Relaxed structures from a DFT study of the aqueous cleavage of the Si-Si bond of Si(SiH3)2F-SiH3 (a cluster model of silicon) by OH⁻; 3 further explicit waters

They can include metastable forms and fragments. Learned potentials proposed many of the starting structures.

The reactants' complex (1 F, 16 H, 4 O and 4 Si atoms, charge -1, singlet), relaxed in B3LYP-D4 in a continuum of water:
25
pbc="F F F"
F -1.324 -1.489 -2.933
Si -1.089 -0.834 -1.396
Si 1.046 -1.632 -0.826
Si -1.251 1.474 -1.772
Si -2.834 -1.778 -0.143
O 2.765 2.482 -0.178
O 2.687 -0.699 2.718
O -0.772 0.142 0.923
O 1.344 1.301 1.678
H 1.031 -2.325 0.489
H 1.51 -2.608 -1.852
H 2.04 -0.531 -0.764
H -2.322 2.078 -0.936
H -1.578 1.759 -3.198
H 0.029 2.161 -1.46
H -2.307 -2.7 0.898
H -3.751 -2.562 -1.018
H -3.642 -0.727 0.532
H 2.157 2.607 -0.92
H 2.16 0.074 2.325
H 2.201 -1.49 2.441
H -1.509 0.679 1.248
H 0.094 0.647 1.233
H 2.201 2.037 0.539
H 1.114 1.935 2.372

The products' complex (1 F, 16 H, 4 O and 4 Si atoms, charge -1, singlet), relaxed in B3LYP-D4 in a continuum of water:
25
pbc="F F F"
F -1.375 1.577 -2.861
Si -0.795 0.547 -1.693
Si -2.253 -1.314 -1.816
Si 1.378 0.003 -2.463
Si 1.655 -1.657 1.358
O -1.918 0.188 1.872
O -0.811 1.248 -0.268
O 1.186 2.45 0.93
O 0.209 1.342 3.329
H -1.834 -2.379 -0.863
H -3.652 -0.928 -1.475
H -2.27 -1.917 -3.179
H 2.345 1.113 -2.234
H 1.386 -0.315 -3.919
H 1.897 -1.198 -1.75
H 2.276 -0.348 1.054
H 1.605 -1.857 2.828
H 2.466 -2.741 0.748
H -1.522 0.561 1.026
H -1.777 -0.768 1.81
H 0.281 -1.704 0.806
H 1.024 3.402 0.86
H 0.433 2.018 0.417
H -0.565 0.89 2.925
H 0.63 1.786 2.558

An intermediate (1 F, 16 H, 4 O and 4 Si atoms, charge -1, singlet), relaxed in B3LYP-D4 in a continuum of water:
25
pbc="F F F"
F 3.053 -0.31 -0.489
Si 1.293 -0.244 0.119
Si 0.807 0.574 -2.029
Si 2.081 1.244 1.761
Si 1.501 -2.561 0.459
O -0.482 -0.149 0.636
O -2.24 -1.453 -0.937
O -1.67 2.256 0.366
O -3.707 0.962 -1.111
H 1.229 -0.409 -3.069
H -0.624 0.893 -2.293
H 1.582 1.821 -2.298
H 1.069 1.6 2.8
H 3.267 0.699 2.485
H 2.526 2.529 1.146
H 0.327 -3.19 1.133
H 1.678 -3.277 -0.839
H 2.699 -2.895 1.282
H -0.643 -0.444 1.546
H -1.582 -1.021 -0.327
H -2.656 -2.148 -0.406
H -1.211 1.385 0.518
H -1.934 2.559 1.247
H -3.07 1.506 -0.598
H -3.293 0.071 -1.102

An intermediate (1 F, 16 H, 4 O and 4 Si atoms, charge -1, singlet), relaxed in B3LYP-D4 in a continuum of water:
25
pbc="F F F"
F 1.747 2.278 1.372
Si 0.82 1.396 0.336
Si -0.831 2.868 -0.466
Si 2.315 0.549 -1.28
Si 1.875 -2.456 1.196
O 0.089 0.207 1.201
O -2.616 0.039 1.589
O -2.936 -0.647 -1.044
O -0.729 -2.348 -1.211
H -0.195 4.074 -1.056
H -1.634 2.189 -1.517
H -1.737 3.289 0.636
H 1.62 -0.404 -2.18
H 2.814 1.689 -2.098
H 3.483 -0.119 -0.651
H 3.165 -2.08 1.907
H 2.482 -3.13 -0.024
H 1.527 -3.701 1.995
H 0.578 -0.715 1.202
H -1.633 0.122 1.539
H -2.929 0.917 1.854
H -2.896 -0.334 -0.107
H -2.772 0.146 -1.577
H -0.122 -2.109 -0.483
H -1.483 -1.719 -1.132
